Relaxed structures from a DFT study of Cd on Ga's site at the prismatic stacking fault on (11-20) in GaN (P63mc)

They can include metastable forms and reference structures, such as a clean host or a free molecule. Learned potentials proposed many of the starting structures, and made any amorphous part.

A guest at one site (CdGa119N120, charge -1), relaxed in r2SCAN:
240
Lattice="10.3685 0 0 0 11.0286 0 -2.5921 0 24.0629" pbc="T T T"
Cd -0.002 0.923 0.732
N 3.222 0.921 0.732
Ga 5.189 0.919 0.732
N 8.185 0.921 0.731
N 0.636 4.59 0.731
Ga 2.588 4.598 0.732
N 5.832 4.598 0.731
Ga 7.787 4.592 0.731
Ga 0.008 6.429 0.732
N 3.23 6.441 0.732
Ga 5.184 6.433 0.732
N 8.419 6.434 0.731
N 0.717 9.892 0.731
Ga 2.609 10.086 0.732
N 5.786 10.086 0.731
Ga 7.744 10.105 0.731
N 5.786 1.849 2.346
Ga 7.744 1.843 2.329
Ga 2.609 1.853 2.346
N 3.242 3.702 2.328
Ga 5.182 3.688 2.326
N 8.414 3.68 2.332
N 0.637 7.314 2.349
N 5.827 7.344 2.328
Ga 2.586 7.352 2.329
Ga 7.78 7.351 2.324
Ga 0.008 9.162 2.324
N 3.242 9.182 2.346
Ga 5.182 9.182 2.332
N 8.414 9.187 2.325
Ga 0.009 3.691 2.352
N 0.717 1.946 2.52
Ga 0.006 0.932 3.946
N 3.242 0.911 3.941
Ga 5.181 0.915 3.927
N 8.413 0.925 3.925
Ga 2.584 4.6 3.918
N 5.825 4.597 3.927
Ga 7.778 4.597 3.918
Ga -0.005 6.435 3.938
N 3.233 6.437 3.927
Ga 5.183 6.432 3.918
N 8.41 6.438 3.927
N 0.634 10.107 3.925
Ga 2.587 10.112 3.916
N 5.831 10.107 3.922
Ga 7.784 10.115 3.91
N 0.636 4.621 3.956
Ga 2.584 1.838 5.514
N 5.824 1.836 5.523
Ga 7.777 1.84 5.511
Ga 0.003 3.669 5.518
N 3.228 3.677 5.516
Ga 5.181 3.672 5.507
N 8.415 3.679 5.518
N 0.637 7.361 5.53
Ga 2.59 7.358 5.51
N 5.82 7.352 5.517
Ga 7.773 7.36 5.509
Ga -0.001 9.196 5.513
N 3.229 9.195 5.52
Ga 5.182 9.191 5.506
N 8.413 9.196 5.516
N 0.635 1.833 5.567
Ga -0.009 0.907 7.121
N 3.229 0.927 7.114
Ga 5.177 0.909 7.098
N 8.409 0.926 7.113
N 0.634 4.591 7.116
Ga 2.584 4.606 7.094
N 5.818 4.588 7.106
Ga 7.77 4.607 7.094
Ga -0.006 6.424 7.1
N 3.227 6.441 7.107
Ga 5.177 6.422 7.094
N 8.41 6.442 7.106
N 0.635 10.102 7.116
Ga 2.585 10.123 7.097
N 5.818 10.102 7.106
Ga 7.769 10.122 7.095
N 0.645 1.836 8.707
N 5.828 1.835 8.69
Ga 2.588 1.857 8.701
Ga 7.771 1.857 8.699
Ga -0.004 3.659 8.702
N 3.236 3.681 8.687
Ga 5.18 3.659 8.696
N 8.42 3.681 8.687
N 0.644 7.348 8.692
N 5.828 7.348 8.686
Ga 2.588 7.371 8.697
Ga 7.772 7.371 8.696
Ga -0.004 9.171 8.701
N 3.236 9.194 8.689
Ga 5.18 9.172 8.696
N 8.42 9.194 8.686
Ga 5.185 0.933 10.246
Ga 2.593 4.582 10.245
Ga 7.778 4.582 10.244
Ga 0.001 6.448 10.248
Ga 5.185 6.448 10.244
Ga 2.593 10.094 10.246
Ga 7.778 10.094 10.244
Ga 0.001 0.934 10.255
N 3.244 0.975 10.255
N 8.427 0.975 10.253
N 0.652 4.54 10.256
N 5.836 4.54 10.251
N 3.244 6.49 10.253
N 8.428 6.491 10.251
N 0.651 10.051 10.256
N 5.836 10.052 10.252
Ga 2.593 0.932 12.1
Ga 7.776 0.932 12.096
N 0.652 0.972 12.101
N 5.835 0.974 12.095
N 3.243 4.539 12.095
N 8.427 4.539 12.093
Ga 0.001 4.581 12.1
Ga 5.185 4.581 12.097
Ga 2.593 6.448 12.099
Ga 7.777 6.448 12.097
N 0.651 6.49 12.097
N 5.835 6.49 12.094
Ga 0.001 10.092 12.101
N 3.243 10.051 12.096
Ga 5.185 10.094 12.098
N 8.427 10.051 12.094
Ga -0.006 1.856 13.648
Ga 5.178 1.856 13.645
Ga 2.586 3.657 13.647
Ga 7.77 3.657 13.644
Ga -0.006 7.37 13.649
Ga 5.178 7.37 13.647
Ga 2.586 9.171 13.648
Ga 7.77 9.171 13.645
N 3.234 1.834 13.66
N 8.419 1.834 13.653
N 0.642 3.68 13.661
N 5.826 3.681 13.659
N 3.235 7.347 13.661
N 8.419 7.347 13.658
N 0.643 9.193 13.662
N 5.826 9.194 13.66
N 0.632 0.926 15.239
Ga 2.582 0.907 15.247
N 5.815 0.926 15.237
Ga 7.766 0.907 15.237
Ga -0.01 4.606 15.248
N 3.224 4.587 15.24
Ga 5.175 4.607 15.247
N 8.408 4.588 15.235
N 0.632 6.44 15.241
Ga 2.583 6.421 15.249
N 5.816 6.441 15.239
Ga 7.767 6.421 15.245
Ga -0.01 10.121 15.248
N 3.224 10.101 15.241
Ga 5.174 10.121 15.247
N 8.408 10.101 15.236
Ga -0.006 1.841 16.832
N 3.225 1.836 16.826
Ga 5.177 1.841 16.831
N 8.41 1.837 16.809
N 0.633 3.679 16.829
Ga 2.586 3.674 16.835
N 5.817 3.679 16.827
Ga 7.771 3.674 16.829
N 3.225 7.349 16.829
N 8.41 7.349 16.823
Ga -0.006 7.355 16.835
Ga 5.178 7.355 16.834
N 0.633 9.192 16.828
Ga 2.586 9.187 16.835
N 5.817 9.192 16.828
Ga 7.771 9.186 16.83
N 0.637 0.92 18.414
Ga 2.588 0.918 18.424
N 5.817 0.919 18.413
Ga 7.77 0.917 18.4
N -1.958 4.598 18.41
Ga -0.005 4.595 18.428
N 3.226 4.595 18.421
Ga 5.18 4.596 18.427
N 0.635 6.434 18.42
Ga 2.587 6.432 18.428
N 5.818 6.435 18.42
Ga 7.773 6.434 18.422
N -1.957 10.109 18.411
Ga -0.004 10.112 18.425
N 3.226 10.108 18.42
Ga 5.179 10.111 18.426
N -1.957 1.836 19.96
Ga -0.009 1.835 20.014
N 3.232 1.839 20.004
Ga 5.185 1.837 20.015
N 0.636 3.674 20.012
Ga 2.588 3.674 20.019
N 5.822 3.676 20.009
Ga 7.779 3.672 20.009
N -1.956 7.363 19.997
Ga -0.003 7.356 20.017
N 3.228 7.355 20.01
Ga 5.18 7.357 20.017
N 0.636 9.192 20.008
Ga 2.589 9.193 20.02
N 5.821 9.193 20.01
Ga 7.775 9.198 20.014
N 0.65 0.91 21.585
Ga 2.589 0.916 21.599
N 5.821 0.924 21.601
Ga 7.783 0.933 21.58
N -1.956 4.622 21.57
Ga -0.008 4.599 21.608
N 3.233 4.598 21.599
Ga 5.186 4.596 21.608
N 0.641 6.435 21.599
Ga 2.591 6.433 21.608
N 5.818 6.436 21.599
Ga 7.772 6.436 21.588
N -1.958 10.108 21.601
Ga -0.005 10.111 21.61
N 3.238 10.108 21.604
Ga 5.192 10.113 21.615
N -1.875 1.947 23.006
N 3.194 1.849 23.18
Ga 5.152 1.843 23.196
Ga 0.016 1.852 23.18
N 0.65 3.701 23.199
Ga 2.59 3.688 23.2
N 5.822 3.68 23.194
Ga 7.785 3.692 23.174
N -1.956 7.315 23.177
N 3.235 7.344 23.198
Ga -0.006 7.352 23.198
Ga 5.188 7.351 23.202
N 0.65 9.181 23.18
Ga 2.59 9.182 23.194
N 5.822 9.187 23.201
Ga 7.784 9.162 23.202

A guest at one site (CdGa119N120, charge -1), relaxed in r2SCAN:
240
Lattice="10.3685 0 0 0 11.0286 0 -2.5921 0 24.0629" pbc="T T T"
Ga -0.002 0.911 0.74
N 3.23 0.915 0.733
Ga 5.192 0.89 0.733
Ga 2.56 4.6 0.738
Ga -0.002 6.445 0.735
N 3.231 6.437 0.74
N 8.427 6.458 0.736
N 0.643 10.101 0.737
Ga 2.596 10.108 0.732
Ga 7.771 10.109 0.737
N 8.427 0.91 0.754
N 0.602 4.607 0.754
Ga 7.793 4.609 0.755
Ga 5.193 6.449 0.761
N 5.821 10.072 0.758
N 5.902 4.704 0.928
N 0.647 1.836 2.331
Ga 2.601 1.842 2.319
N 5.819 1.837 2.333
Ga 7.772 1.84 2.325
Ga -0.002 3.673 2.335
N 3.229 3.681 2.333
N 8.427 3.667 2.35
N 0.642 7.355 2.336
Ga 2.594 7.353 2.326
Ga 7.769 7.356 2.326
Ga 0 9.19 2.326
N 3.226 9.194 2.335
Ga 5.18 9.193 2.346
N 8.418 9.193 2.336
Ga 5.191 3.69 2.354
N 5.821 7.379 2.364
Ga -0.002 0.921 3.914
N 3.229 0.923 3.923
Ga 5.183 0.926 3.92
N 8.413 0.921 3.927
N 0.641 4.595 3.93
Ga 2.593 4.596 3.919
Ga 7.768 4.593 3.921
Ga -0.003 6.43 3.915
N 3.231 6.434 3.925
Ga 5.187 6.428 3.926
N 8.413 6.433 3.923
N 0.636 10.111 3.924
Ga 2.588 10.115 3.917
N 5.821 10.119 3.937
Ga 7.774 10.114 3.918
N 5.82 4.592 3.974
N 0.635 1.835 5.516
Ga 2.588 1.841 5.508
N 5.82 1.836 5.525
Ga 7.773 1.842 5.511
Ga -0.004 3.674 5.511
N 3.225 3.678 5.522
Ga 5.179 3.672 5.534
N 8.414 3.679 5.523
N 0.635 7.35 5.515
Ga 2.589 7.355 5.507
N 5.819 7.353 5.526
Ga 7.772 7.354 5.508
Ga -0.004 9.188 5.507
N 3.227 9.194 5.515
Ga 5.181 9.189 5.513
N 8.411 9.193 5.516
Ga -0.009 0.907 7.094
N 3.225 0.926 7.105
Ga 5.176 0.906 7.099
N 8.41 0.926 7.107
N 0.633 4.589 7.108
Ga 2.583 4.607 7.097
N 5.818 4.589 7.125
Ga 7.768 4.607 7.099
Ga -0.008 6.422 7.094
N 3.225 6.442 7.105
Ga 5.177 6.422 7.101
N 8.41 6.441 7.106
N 0.633 10.102 7.104
Ga 2.584 10.121 7.094
N 5.818 10.102 7.11
Ga 7.768 10.121 7.096
N 0.643 1.833 8.685
N 5.827 1.833 8.689
Ga 2.587 1.856 8.696
Ga 7.771 1.856 8.698
Ga -0.005 3.657 8.697
N 3.235 3.68 8.686
Ga 5.179 3.656 8.706
N 8.42 3.68 8.688
N 0.643 7.349 8.684
N 5.828 7.349 8.69
Ga 2.587 7.371 8.695
Ga 7.771 7.371 8.697
Ga -0.005 9.172 8.696
N 3.235 9.195 8.684
Ga 5.179 9.171 8.699
N 8.42 9.195 8.686
Ga 0.001 0.933 10.245
Ga 5.185 0.932 10.247
N 3.243 0.975 10.249
N 0.651 4.54 10.25
Ga 2.592 4.582 10.243
Ga 7.778 4.581 10.247
Ga 0.001 6.448 10.244
Ga 5.186 6.448 10.248
N 3.244 6.491 10.248
N 0.651 10.053 10.249
Ga 2.593 10.095 10.244
Ga 7.778 10.095 10.246
N 8.428 0.975 10.251
N 5.837 4.538 10.256
N 8.428 6.49 10.251
N 5.836 10.052 10.252
Ga 2.593 0.932 12.096
Ga 7.777 0.933 12.099
N 0.651 0.975 12.092
N 5.836 0.974 12.094
N 3.244 4.538 12.087
N 8.428 4.539 12.093
Ga 0.001 4.582 12.097
Ga 5.185 4.581 12.1
Ga 2.593 6.448 12.095
Ga 7.777 6.448 12.099
N 0.651 6.49 12.092
N 5.836 6.49 12.095
Ga 0.001 10.095 12.098
N 3.244 10.052 12.091
Ga 5.185 10.094 12.099
N 8.428 10.052 12.094
Ga -0.005 1.856 13.646
Ga 5.179 1.856 13.647
Ga 2.586 3.657 13.637
Ga 7.771 3.657 13.646
Ga -0.005 7.371 13.646
Ga 5.179 7.371 13.648
Ga 2.587 9.172 13.644
Ga 7.772 9.172 13.648
N 3.235 1.833 13.654
N 8.419 1.833 13.658
N 0.642 3.68 13.655
N 5.828 3.679 13.657
N 3.235 7.349 13.653
N 8.42 7.348 13.659
N 0.643 9.195 13.658
N 5.828 9.195 13.659
N 0.633 0.926 15.237
Ga 2.584 0.906 15.244
N 5.818 0.926 15.237
Ga 7.768 0.907 15.249
Ga -0.01 4.607 15.244
N 3.226 4.589 15.218
Ga 5.176 4.607 15.245
N 8.409 4.589 15.235
N 0.633 6.442 15.237
Ga 2.585 6.422 15.242
N 5.818 6.441 15.239
Ga 7.768 6.422 15.249
Ga -0.008 10.121 15.248
N 3.226 10.102 15.233
Ga 5.176 10.121 15.248
N 8.41 10.102 15.239
Ga -0.004 1.841 16.834
N 3.227 1.836 16.818
Ga 5.181 1.842 16.833
N 8.411 1.835 16.827
N 0.633 3.678 16.82
Ga 2.586 3.672 16.809
N 5.822 3.679 16.821
Ga 7.773 3.674 16.832
Ga -0.003 7.355 16.835
N 3.227 7.353 16.817
Ga 5.18 7.354 16.836
N 8.411 7.35 16.828
N 0.635 9.194 16.827
Ga 2.589 9.189 16.83
N 5.819 9.193 16.828
Ga 7.772 9.188 16.836
N 0.637 0.923 18.419
Ga 2.591 0.926 18.423
N 5.821 0.921 18.417
Ga 7.774 0.921 18.429
N -1.951 4.595 18.413
Ga 0.001 4.596 18.424
N 3.227 4.592 18.369
Ga 5.176 4.593 18.422
N 0.639 6.435 18.418
Ga 2.595 6.428 18.417
N 5.82 6.433 18.421
Ga 7.773 6.43 18.428
N -1.956 10.111 18.419
Ga -0.004 10.115 18.426
N 3.229 10.119 18.406
Ga 5.182 10.114 18.426
N -1.945 1.836 20.012
Ga 0.008 1.842 20.024
N 3.226 1.837 20.01
Ga 5.18 1.84 20.019
N 0.637 3.681 20.009
Ga 2.599 3.69 19.989
N 5.835 3.667 19.994
Ga 7.774 3.673 20.008
N -1.95 7.355 20.007
Ga 0.002 7.353 20.016
N 3.229 7.379 19.979
Ga 5.177 7.356 20.017
N 0.634 9.194 20.007
Ga 2.588 9.193 19.997
N 5.826 9.193 20.008
Ga 7.776 9.19 20.017
N 3.31 4.704 21.415
N 0.638 0.915 21.609
Ga 2.6 0.89 21.61
N 5.835 0.91 21.589
Ga 7.775 0.911 21.603
N -1.99 4.607 21.589
Ga -0.032 4.6 21.605
Ga 5.201 4.609 21.589
N 0.639 6.437 21.603
Ga 2.601 6.449 21.582
Ga 7.775 6.445 21.608
N 5.835 6.458 21.607
N -1.949 10.101 21.606
Ga 0.004 10.108 21.611
N 3.229 10.072 21.585
Ga 5.178 10.109 21.606
N 3.31 1.621 23.203
N -1.99 1.815 23.203
Ga -0.031 1.833 23.203
Ga 5.201 1.814 23.203
N 0.409 3.678 23.203
Cd 2.591 3.68 23.203
N 5.815 3.679 23.203
Ga 7.782 3.677 23.203
Ga 0.011 7.349 23.203
N 3.228 7.347 23.203
N -1.944 7.355 23.203
Ga 5.181 7.355 23.203
N 0.644 9.191 23.203
Ga 2.6 9.186 23.203
N 5.823 9.198 23.203
Ga 7.777 9.19 23.203
